Relaxed structures from a DFT study of gaseous MgCl(NEt2); name: chloro(diethylamido)magnesium

They can include metastable forms and fragments. An ion may have rearranged or come apart. Learned potentials proposed many of the starting structures.

The neutral form of MgCl(NEt2) (4 C, 1 Cl, 10 H, 1 Mg and 1 N atoms, singlet), relaxed in ωB97X-D3(BJ):
17
pbc="F F F"
Mg 0.166 -1.017 1.488
Cl 0.371 -2.252 3.28
C 0.731 1.905 1.314
C 0.289 1.458 -0.076
N -0.008 0.045 -0.065
C -0.441 -0.495 -1.332
C -0.724 -1.987 -1.191
H -0.068 1.724 2.057
H 1.641 1.36 1.631
H 0.971 2.978 1.358
H 1.091 1.699 -0.806
H -0.594 2.056 -0.385
H -1.357 0.015 -1.699
H 0.327 -0.345 -2.121
H -1.058 -2.446 -2.133
H -1.523 -2.166 -0.445
H 0.186 -2.531 -0.873

The anion of MgCl(NEt2) (4 C, 1 Cl, 10 H, 1 Mg and 1 N atoms, charge -1, doublet), relaxed in ωB97X-D3(BJ):
17
pbc="F F F"
Mg 0.425 -1.074 2.431
Cl -0.961 -2.901 2.775
C -2.064 0.131 -0.316
C -0.77 -0.7 -0.277
N 0.215 -0.224 0.672
C 0.957 0.926 0.212
C 2.053 0.612 -0.822
H -2.552 0.108 0.672
H -1.86 1.186 -0.567
H -2.777 -0.262 -1.065
H -0.363 -0.757 -1.312
H -1.045 -1.736 -0.01
H 0.295 1.712 -0.219
H 1.445 1.406 1.082
H 1.632 0.13 -1.721
H 2.58 1.528 -1.148
H 2.791 -0.082 -0.388

The neutral form of Mg(NEt2) (4 C, 10 H, 1 Mg and 1 N atoms, doublet), relaxed in ωB97X-D3(BJ):
16
pbc="F F F"
Mg 1.817 -0.994 0.76
C 1.631 1.448 -1.193
C 0.219 1.01 -0.817
N 0.218 -0.121 0.09
C -1.135 -0.512 0.431
C -1.169 -1.698 1.388
H 2.203 1.752 -0.297
H 2.179 0.63 -1.696
H 1.623 2.307 -1.881
H -0.314 1.878 -0.369
H -0.338 0.771 -1.749
H -1.687 0.335 0.896
H -1.714 -0.775 -0.482
H -2.2 -1.989 1.643
H -0.653 -1.458 2.336
H -0.681 -2.583 0.94

The cation of Mg(NEt2) (4 C, 10 H, 1 Mg and 1 N atoms, charge +1, singlet), relaxed in ωB97X-D3(BJ):
16
pbc="F F F"
Mg 1.749 -0.828 -0.025
C 1.771 1.472 -0.663
C 0.276 1.278 -0.391
N 0.062 -0.101 0.02
C -1.286 -0.527 0.332
C -1.287 -1.993 0.736
H 2.376 1.301 0.264
H 2.119 0.816 -1.501
H 2.058 2.483 -0.983
H -0.036 1.996 0.39
H -0.285 1.526 -1.312
H -1.702 0.087 1.153
H -1.946 -0.381 -0.544
H -2.299 -2.35 0.979
H -0.662 -2.151 1.634
H -0.908 -2.626 -0.087

The anion of Mg(NEt2) (4 C, 10 H, 1 Mg and 1 N atoms, charge -1, singlet), relaxed in ωB97X-D3(BJ):
16
pbc="F F F"
Mg 1.184 1.111 2.184
C 0.087 2.245 -0.766
C -0.288 0.774 -0.601
N 0.125 0.255 0.674
C -0.367 -1.082 0.9
C 0.276 -2.185 0.04
H 1.179 2.379 -0.684
H -0.234 2.639 -1.747
H -0.379 2.857 0.025
H 0.15 0.219 -1.466
H -1.396 0.675 -0.739
H -0.193 -1.348 1.964
H -1.476 -1.142 0.757
H 0.089 -2.022 -1.035
H -0.124 -3.183 0.3
H 1.368 -2.193 0.193
